Relaxed structures from a DFT study of the etch step (*Si)SiF3 → *SiF + SiF2(g) (SiF2 leaving; once the site has reacted with 2 F2; Ge in place of one of the site's Si neighbours) on Si(100)-(2×1), with one F on each dimer atom

They can include metastable forms and reference structures, such as a clean host or a free molecule. Learned potentials proposed many of the starting structures, and made any amorphous part.

A slab (F10GeH16Si54), relaxed in r2SCAN+rVV10 with the first 32 atoms held:
81
Lattice="10.8715 0 0 0 10.8715 0 0 0 25" pbc="T T F"
H 0.81 0.81 6
H 6.24 0.8 6
H 1.91 1.91 6
H 7.35 1.91 6
H 3.52 3.52 6
H 8.96 3.52 6
H 4.63 4.63 6
H 10.07 4.63 6
H 0.8 6.24 6
H 6.24 6.24 6
H 1.91 7.35 6
H 7.35 7.35 6
H 3.52 8.96 6
H 8.96 8.96 6
H 4.63 10.07 6
H 10.07 10.07 6
Si 0 0 6.93
Si 5.44 0 6.93
Si 2.72 2.72 6.93
Si 8.15 2.72 6.93
Si 0 5.44 6.93
Si 5.44 5.44 6.93
Si 2.72 8.15 6.93
Si 8.15 8.15 6.93
Si 4.08 1.36 8.29
Si 9.51 1.36 8.29
Si 1.36 4.08 8.29
Si 6.79 4.08 8.29
Si 4.08 6.79 8.29
Si 9.51 6.79 8.29
Si 1.36 9.51 8.29
Si 6.79 9.51 8.29
Si 8.131 0.019 9.649
Si 0.001 2.725 9.648
Si 2.701 5.45 9.648
Si 8.168 5.413 9.617
Si 0.021 8.129 9.644
Si 5.413 8.17 9.641
Si 2.726 0.005 9.673
Si 5.449 2.697 9.653
Si 4.088 4.092 10.948
Si 6.833 6.815 10.906
Si 9.532 9.525 10.93
Si 1.396 1.427 11.021
Si 9.478 4.045 11.013
Si 6.776 1.347 11.079
Si 1.35 6.774 11.068
Si 4.062 9.491 11.065
Si 5.501 5.438 12.216
Si 8.157 8.177 12.255
Si 0.023 10.87 12.271
Si 2.763 2.831 12.397
Si 10.769 5.437 12.383
Si 8.159 2.703 12.451
Si 2.717 8.116 12.47
Si 5.399 10.853 12.458
Si 9.497 1.21 13.722
Si 6.772 4.143 13.715
Si 4.24 6.75 13.671
Si 9.432 6.843 13.706
Si 6.824 9.444 13.72
Si 1.302 9.528 13.732
Si 3.997 1.38 13.763
Ge 1.102 3.957 13.81
F 3.551 5.6 14.56
Si 10.365 8.612 14.92
Si 8.629 10.29 14.94
Si 2.194 0.434 14.972
Si 0.376 2.027 15.01
Si 5.455 2.706 15.03
Si 7.664 5.939 14.953
Si 5.963 7.66 14.96
F 1.316 5.015 15.206
F 6.502 1.719 15.729
F 4.694 3.47 16.191
F 8.076 5.528 16.442
F 5.551 8.071 16.45
F 10.745 8.232 16.425
F 2.62 0.038 16.462
F 10.866 2.416 16.509
F 8.321 10.629 16.47

A slab (F10GeH16Si54), relaxed in r2SCAN+rVV10 with the first 32 atoms held:
81
Lattice="10.8715 0 0 0 10.8715 0 0 0 25" pbc="T T F"
H 0.81 0.81 6
H 6.24 0.8 6
H 1.91 1.91 6
H 7.35 1.91 6
H 3.52 3.52 6
H 8.96 3.52 6
H 4.63 4.63 6
H 10.07 4.63 6
H 0.8 6.24 6
H 6.24 6.24 6
H 1.91 7.35 6
H 7.35 7.35 6
H 3.52 8.96 6
H 8.96 8.96 6
H 4.63 10.07 6
H 10.07 10.07 6
Si 0 0 6.93
Si 5.44 0 6.93
Si 2.72 2.72 6.93
Si 8.15 2.72 6.93
Si 0 5.44 6.93
Si 5.44 5.44 6.93
Si 2.72 8.15 6.93
Si 8.15 8.15 6.93
Si 4.08 1.36 8.29
Si 9.51 1.36 8.29
Si 1.36 4.08 8.29
Si 6.79 4.08 8.29
Si 4.08 6.79 8.29
Si 9.51 6.79 8.29
Si 1.36 9.51 8.29
Si 6.79 9.51 8.29
Si 8.13 0.023 9.649
Si 10.854 2.739 9.638
Si 2.703 5.452 9.648
Si 0.021 8.135 9.643
Si 5.43 8.15 9.65
Si 2.745 10.842 9.609
Si 5.456 2.712 9.657
Si 8.143 5.428 9.68
Si 1.339 1.304 10.885
Si 9.499 9.497 10.93
Si 4.063 4.075 10.957
Si 6.718 6.757 11.029
Si 4.114 9.543 11.017
Si 6.809 1.384 11.081
Si 9.537 4.093 11.07
Si 1.391 6.819 11.063
Si 2.731 2.615 12.182
Si 10.85 0 12.256
Si 8.149 8.137 12.265
Si 5.287 5.425 12.424
Si 2.751 8.232 12.401
Si 5.452 10.87 12.448
Si 8.17 2.763 12.469
Si 0.022 5.482 12.456
Si 9.573 1.321 13.732
Si 4.008 1.377 13.714
Ge 1.366 3.871 13.651
Si 9.476 6.862 13.736
Si 6.924 9.516 13.716
Si 1.313 9.58 13.694
Si 6.752 4.165 13.764
Si 4.139 6.998 13.84
F 2.802 4.471 14.519
Si 10.409 8.662 14.915
Si 8.717 10.381 14.941
Si 2.227 0.459 14.957
Si 0.489 2.134 15.012
Si 5.455 2.68 15.031
Si 7.688 5.971 14.967
Si 6.055 7.759 14.968
F 3.159 6.765 15.094
F 6.48 1.611 15.646
F 4.754 3.376 16.267
F 2.66 0.028 16.435
F 10.803 8.281 16.418
F 0.089 2.551 16.5
F 8.082 5.568 16.464
F 5.68 8.154 16.472
F 8.394 10.687 16.475

A slab (F10GeH16Si54), relaxed in r2SCAN+rVV10 with the first 32 atoms held:
81
Lattice="10.8715 0 0 0 10.8715 0 0 0 25" pbc="T T F"
H 0.81 0.81 6
H 6.24 0.8 6
H 1.91 1.91 6
H 7.35 1.91 6
H 3.52 3.52 6
H 8.96 3.52 6
H 4.63 4.63 6
H 10.07 4.63 6
H 0.8 6.24 6
H 6.24 6.24 6
H 1.91 7.35 6
H 7.35 7.35 6
H 3.52 8.96 6
H 8.96 8.96 6
H 4.63 10.07 6
H 10.07 10.07 6
Si 0 0 6.93
Si 5.44 0 6.93
Si 2.72 2.72 6.93
Si 8.15 2.72 6.93
Si 0 5.44 6.93
Si 5.44 5.44 6.93
Si 2.72 8.15 6.93
Si 8.15 8.15 6.93
Si 4.08 1.36 8.29
Si 9.51 1.36 8.29
Si 1.36 4.08 8.29
Si 6.79 4.08 8.29
Si 4.08 6.79 8.29
Si 9.51 6.79 8.29
Si 1.36 9.51 8.29
Si 6.79 9.51 8.29
Si 8.13 0.023 9.649
Si 10.854 2.739 9.638
Si 2.703 5.451 9.647
Si 0.021 8.135 9.643
Si 2.745 10.842 9.609
Si 5.456 2.711 9.657
Si 8.143 5.428 9.68
Si 5.43 8.15 9.65
Si 1.34 1.304 10.885
Si 9.499 9.498 10.93
Si 4.063 4.075 10.957
Si 6.718 6.757 11.029
Si 4.114 9.543 11.017
Si 6.81 1.384 11.082
Si 9.537 4.093 11.069
Si 1.392 6.82 11.063
Si 2.732 2.615 12.182
Si 10.85 0 12.255
Si 8.149 8.138 12.265
Si 5.453 -0.001 12.449
Si 5.287 5.425 12.424
Si 2.752 8.233 12.401
Si 8.17 2.764 12.469
Si 0.022 5.483 12.454
Ge 1.364 3.872 13.647
Si 9.574 1.323 13.732
Si 4.009 1.378 13.715
Si 9.477 6.863 13.735
Si 6.924 9.516 13.716
Si 1.315 9.581 13.694
Si 6.753 4.167 13.764
Si 4.141 7 13.841
F 2.796 4.48 14.514
Si 10.41 8.663 14.914
Si 8.717 10.383 14.941
Si 2.228 0.46 14.957
Si 0.49 2.134 15.012
Si 5.456 2.683 15.032
Si 7.689 5.972 14.967
Si 6.057 7.76 14.969
F 3.161 6.772 15.097
F 6.474 1.615 15.658
F 4.748 3.386 16.26
F 2.659 0.028 16.435
F 10.805 8.281 16.417
F 0.091 2.551 16.5
F 8.086 5.567 16.464
F 5.68 8.157 16.472
F 8.393 10.689 16.475
